Relaxed crystal structures

Sc2VCo3 (R-3m), relaxed in r2SCAN:
{"group": "R-3m", "cell": {"a": 5.08, "c": 11.064}, "sites": [["Sc", "6c", 0, 0, 0.3719], ["V", "3a", 0, 0, 0], ["Co", "9d", 0.5, 0, 0.5]]}

V2Ru2Ge (R-3m), relaxed in r2SCAN:
{"group": "R-3m", "cell": {"a": 4.165, "c": 13.235}, "sites": [["V", "6c", 0, 0, 0.2013], ["Ru", "6c", 0, 0, 0.3987], ["Ge", "3a", 0, 0, 0]]}

V2Ru2Ge (I4/mmm), relaxed in r2SCAN:
{"group": "I4/mmm", "cell": {"a": 2.983, "c": 14.968}, "sites": [["Ge", "2a", 0, 0, 0], ["Ru", "4e", 0, 0, 0.3993], ["V", "4e", 0, 0, 0.2007]]}

V4CrOs (Cmmm), relaxed in r2SCAN:
{"group": "Cmmm", "cell": {"a": 4.173, "b": 8.92, "c": 4.174}, "sites": [["V", "4i", 0, 0.335, 0], ["V", "4j", 0, 0.1636, 0.5], ["Cr", "2a", 0, 0, 0], ["Os", "2c", 0.5, 0, 0.5]]}

V4CrOs (P3m1), relaxed in r2SCAN:
{"group": "P3m1", "cell": {"a": 4.189, "c": 5.106}, "sites": [["Os", "1a", 0, 0, 0], ["V", "1b", "1/3", "2/3", 0.1727], ["Cr", "1c", "2/3", "1/3", 0.3383], ["V", "1a", 0, 0, 0.4984], ["V", "1b", "1/3", "2/3", 0.664], ["V", "1c", "2/3", "1/3", 0.8307]]}

V4WCr (Cmmm), relaxed in r2SCAN:
{"group": "Cmmm", "cell": {"a": 4.342, "b": 9.037, "c": 4.157}, "sites": [["V", "4i", 0, 0.3325, 0], ["V", "4j", 0, 0.1653, 0.5], ["Cr", "2a", 0, 0, 0], ["W", "2c", 0.5, 0, 0.5]]}

V2WCr3 (Cmmm), relaxed in r2SCAN:
{"group": "Cmmm", "cell": {"a": 4.223, "b": 8.91, "c": 4.202}, "sites": [["V", "4i", 0, 0.3329, 0], ["Cr", "4j", 0, 0.167, 0.5], ["Cr", "2a", 0, 0, 0], ["W", "2c", 0.5, 0, 0.5]]}
